Relaxed surfaces of AlNi18O38 (R-3)

Miller indices refer to the conventional cell with roughly a = 12.1 Å, c = 13.6 Å. A slab's termination, or an adsorbate's site, needn't be the most stable one. Unless it was free, the lattice is the bulk crystal's, which may come from another functional.

A (0001) slab (3 Al, 54 Ni and 114 O atoms), relaxed in r2SCAN:
171
Lattice="12.1184 0 0 6.0592 10.4948 0 0 0 24.9528" pbc="T T F"
O 1.632 0.188 6.998
O 6.378 0.737 7.004
O 11.139 1.32 6.998
O 3.836 1.845 7.004
O 8.603 2.4 7.004
O 13.395 2.948 7.003
O 6.059 3.498 7.002
O 10.839 4.06 7.005
O 3.509 4.603 7.004
O 8.291 5.155 7.004
O 13.073 5.707 7.005
O 5.738 6.25 7.004
O 10.524 6.814 7.005
O 15.301 7.356 7.005
O 7.974 7.915 7.003
O 12.758 8.468 7.005
O 5.406 8.987 6.998
O 10.215 9.573 7.005
O 14.986 10.126 7.003
Al 0 0 7.926
Ni 4.783 0.552 7.942
Ni 9.569 1.103 7.943
Ni 2.23 1.656 7.943
Ni 7.016 2.21 7.942
Ni 11.8 2.759 7.943
Ni 4.465 3.314 7.942
Ni 9.249 3.866 7.942
Ni 14.032 4.419 7.943
Ni 6.697 4.971 7.942
Ni 11.481 5.523 7.944
Ni 4.146 6.077 7.942
Ni 8.929 6.628 7.943
Ni 13.713 7.181 7.944
Ni 6.378 7.736 7.943
Ni 11.161 8.285 7.944
Ni 15.947 8.84 7.943
Ni 8.608 9.391 7.943
Ni 13.393 9.943 7.943
O 3.19 0.368 8.879
O 7.962 0.92 8.878
O 12.769 1.502 8.876
O 5.418 2.026 8.878
O 10.204 2.579 8.879
O 2.875 3.14 8.878
O 7.654 3.679 8.878
O 12.441 4.244 8.877
O 5.105 4.789 8.878
O 9.886 5.339 8.877
O 14.67 5.892 8.877
O 7.34 6.435 8.878
O 12.118 6.997 8.881
O 4.783 7.548 8.879
O 9.574 8.093 8.877
O 14.34 8.652 8.877
O 7.035 9.181 8.876
O 11.799 9.758 8.877
O 16.552 10.307 8.876
O 0 0 11.534
O 4.779 0.562 11.541
O 9.567 1.105 11.539
O 2.233 1.657 11.539
O 7.013 2.209 11.542
O 11.796 2.753 11.539
O 4.465 3.317 11.542
O 9.242 3.858 11.541
O 14.033 4.418 11.539
O 6.699 4.969 11.542
O 11.466 5.492 11.538
O 4.156 6.075 11.541
O 8.928 6.628 11.539
O 13.747 7.184 11.538
O 6.378 7.733 11.539
O 11.141 8.313 11.538
O 15.955 8.839 11.539
O 8.604 9.398 11.539
O 13.394 9.944 11.539
Ni 3.189 0.369 12.476
Ni 7.973 0.921 12.477
Ni 12.756 1.473 12.473
Ni 5.422 2.025 12.48
Ni 10.204 2.578 12.476
Ni 2.87 3.13 12.477
Ni 7.653 3.683 12.48
Ni 12.437 4.237 12.476
Ni 5.102 4.787 12.48
Ni 9.888 5.341 12.477
Ni 14.668 5.892 12.477
Ni 7.334 6.445 12.477
Al 12.118 6.997 12.476
Ni 4.784 7.549 12.476
Ni 9.569 8.101 12.476
Ni 14.349 8.652 12.476
Ni 7.016 9.206 12.473
Ni 11.8 9.756 12.477
Ni 16.583 10.31 12.473
O 1.594 0.182 13.411
O 6.382 0.746 13.414
O 11.164 1.29 13.411
O 3.826 1.841 13.414
O 8.61 2.393 13.414
O 13.398 2.936 13.412
O 6.059 3.498 13.418
O 10.842 4.049 13.414
O 3.514 4.595 13.414
O 8.282 5.154 13.414
O 13.095 5.68 13.415
O 5.741 6.26 13.414
O 10.489 6.809 13.415
O 15.309 7.365 13.414
O 7.962 7.918 13.412
O 12.77 8.501 13.415
O 5.419 9.024 13.411
O 10.204 9.575 13.414
O 14.995 10.135 13.412
O 3.184 0.359 16.075
O 7.973 0.92 16.074
O 12.759 1.472 16.074
O 5.409 1.996 16.077
O 10.216 2.578 16.075
O 2.869 3.13 16.074
O 7.685 3.686 16.077
O 12.438 4.235 16.076
O 5.084 4.813 16.077
O 9.896 5.341 16.076
O 14.663 5.9 16.076
O 7.335 6.445 16.074
O 12.118 6.997 16.071
O 4.778 7.558 16.075
O 9.567 8.101 16.076
O 14.35 8.654 16.076
O 7.013 9.204 16.074
O 11.796 9.749 16.076
O 16.582 10.314 16.074
Ni 1.594 0.184 17.011
Ni 6.377 0.739 17.009
Ni 11.162 1.289 17.011
Ni 3.829 1.842 17.01
Ni 8.608 2.395 17.01
Ni 13.395 2.946 17.011
Al 6.059 3.498 17.027
Ni 10.843 4.05 17.01
Ni 3.511 4.602 17.009
Ni 8.289 5.153 17.009
Ni 13.076 5.708 17.008
Ni 5.74 6.258 17.01
Ni 10.524 6.812 17.008
Ni 15.307 7.366 17.01
Ni 7.972 7.916 17.011
Ni 12.756 8.47 17.008
Ni 5.421 9.022 17.011
Ni 10.204 9.574 17.01
Ni 14.988 10.127 17.011
O 4.783 0.55 17.95
O 9.575 1.098 17.949
O 2.223 1.654 17.949
O 11.8 2.761 17.949
O 9.25 3.867 17.95
O 14.022 4.42 17.948
O 11.479 5.525 17.948
O 4.144 6.078 17.95
O 8.935 6.637 17.948
O 13.713 7.179 17.948
O 6.38 7.743 17.949
O 11.163 8.286 17.948
O 15.946 8.838 17.949
O 8.61 9.39 17.949
O 13.398 9.933 17.948
O 0 0 17.95
O 7.039 2.179 17.955
O 4.427 3.31 17.955
O 6.712 5.006 17.955
